Relaxed point defects in Mg2GeSeBr2Cl2 (P3m1)

Each is one defect in a periodic cell, named by the atoms that it adds and removes. Nearby atoms may have rearranged, and its site needn't be the most stable one. Unless it was free, the lattice is the bulk crystal's, which may come from another functional.

S in place of one Cl atom (Br32Cl31Ge16Mg32SSe16, charge -1), relaxed in r2SCAN+rVV10:
128
Lattice="14.7998 0 0 7.3999 12.817 0 0 0 16.9515" pbc="T T T"
Mg 7.38 0.01 0.077
Mg 11.12 0.01 0.076
Mg 5.529 3.191 0.088
Mg 9.251 3.202 0.085
Mg 12.975 3.193 0.087
Mg 3.699 6.388 0.076
Mg 7.398 6.411 0.086
Mg 11.104 6.412 0.086
Mg 14.804 6.387 0.077
Mg 5.57 9.627 0.077
Mg 9.25 9.641 0.087
Mg 12.934 9.626 0.076
Mg 16.651 9.615 0.069
Br 7.411 2.145 1.641
Br 11.093 2.144 1.638
Br 5.56 5.345 1.64
Br 9.251 5.341 1.639
Br 12.939 5.346 1.641
Br 16.653 5.291 1.577
Br 7.403 8.532 1.64
Br 11.098 8.536 1.64
Br 14.799 8.545 1.616
Br 18.502 8.544 1.617
Br 12.906 11.774 1.576
Br 16.65 11.752 1.618
Br 20.393 11.776 1.577
Br 14.776 2.148 1.664
Br 3.722 2.151 1.662
Br 9.252 11.724 1.664
Ge 1.854 1.071 4.95
Ge 5.556 1.067 4.97
Ge 9.257 1.068 4.993
Ge 12.939 1.066 4.97
Ge 3.701 4.279 4.969
Ge 7.403 4.275 4.989
Ge 11.099 4.27 4.984
Ge 14.802 4.285 4.97
Ge 5.551 7.483 4.994
Ge 9.248 7.478 4.985
Ge 12.958 7.483 4.992
Ge 16.648 7.476 4.988
Ge 7.393 10.674 4.971
Ge 11.111 10.678 4.971
Ge 14.798 10.68 4.987
Ge 18.504 10.685 4.992
Se 0.002 0.005 6.371
Se 3.698 0.005 6.377
Se 7.4 0.002 6.397
Se 11.102 0.002 6.408
Se 1.85 3.205 6.377
Se 5.546 3.206 6.387
Se 9.25 3.208 6.402
Se 12.955 3.206 6.385
Se 7.4 6.413 6.403
Se 11.101 6.411 6.393
Se 14.802 6.411 6.405
Se 18.499 6.411 6.398
Se 9.251 9.621 6.385
Se 12.951 9.619 6.405
Se 16.649 9.616 6.397
Se 20.349 9.618 6.407
Br 1.85 1.066 9.742
Br 5.549 1.06 9.732
Br 9.25 1.064 9.731
Br 12.949 1.06 9.732
Br 3.694 4.272 9.732
Br 7.398 4.269 9.729
Br 11.101 4.269 9.729
Br 14.805 4.272 9.733
Br 5.548 7.476 9.731
Br 9.25 7.476 9.729
Br 12.952 7.476 9.732
Br 16.649 7.476 9.736
Br 7.395 10.682 9.732
Br 11.104 10.682 9.733
Br 14.8 10.678 9.736
Br 18.498 10.678 9.737
Mg 0.005 0.001 11.291
Mg 3.693 0.001 11.293
Mg 7.397 0 11.272
Mg 11.102 -0.001 11.273
Mg 1.849 3.195 11.293
Mg 5.543 3.198 11.267
Mg 9.249 3.202 11.266
Mg 12.955 3.198 11.267
Mg 3.7 6.403 11.272
Mg 7.399 6.406 11.267
Mg 11.1 6.406 11.266
Mg 14.799 6.402 11.273
Mg 5.552 9.612 11.273
Mg 9.249 9.617 11.267
Mg 12.946 9.612 11.273
Mg 16.649 9.61 11.276
Cl 3.716 2.143 12.606
Cl 7.403 2.137 12.605
Cl 11.094 2.138 12.606
Cl 14.783 2.142 12.606
Cl 5.554 5.34 12.605
Cl 9.25 5.339 12.605
Cl 12.943 5.34 12.606
Cl 16.65 5.343 12.615
Cl 7.401 8.537 12.606
Cl 11.098 8.536 12.606
Cl 14.797 8.541 12.611
Cl 18.501 8.54 12.611
Cl 9.248 11.728 12.606
Cl 12.954 11.745 12.615
Cl 16.648 11.749 12.611
Cl 20.346 11.745 12.615
S 1.851 1.069 15.597
Cl 5.609 1.096 15.684
Cl 9.249 1.068 15.707
Cl 12.896 1.096 15.688
Cl 3.752 4.308 15.688
Cl 7.408 4.277 15.717
Cl 11.095 4.279 15.716
Cl 14.75 4.311 15.685
Cl 5.551 7.479 15.708
Cl 9.252 7.47 15.716
Cl 12.953 7.477 15.708
Cl 16.651 7.482 15.697
Cl 7.396 10.62 15.684
Cl 11.106 10.622 15.688
Cl 14.804 10.681 15.697
Cl 18.498 10.68 15.698
Mg 0.125 0.07 16.904
Mg 3.58 0.074 16.903
Mg 1.849 3.063 16.904
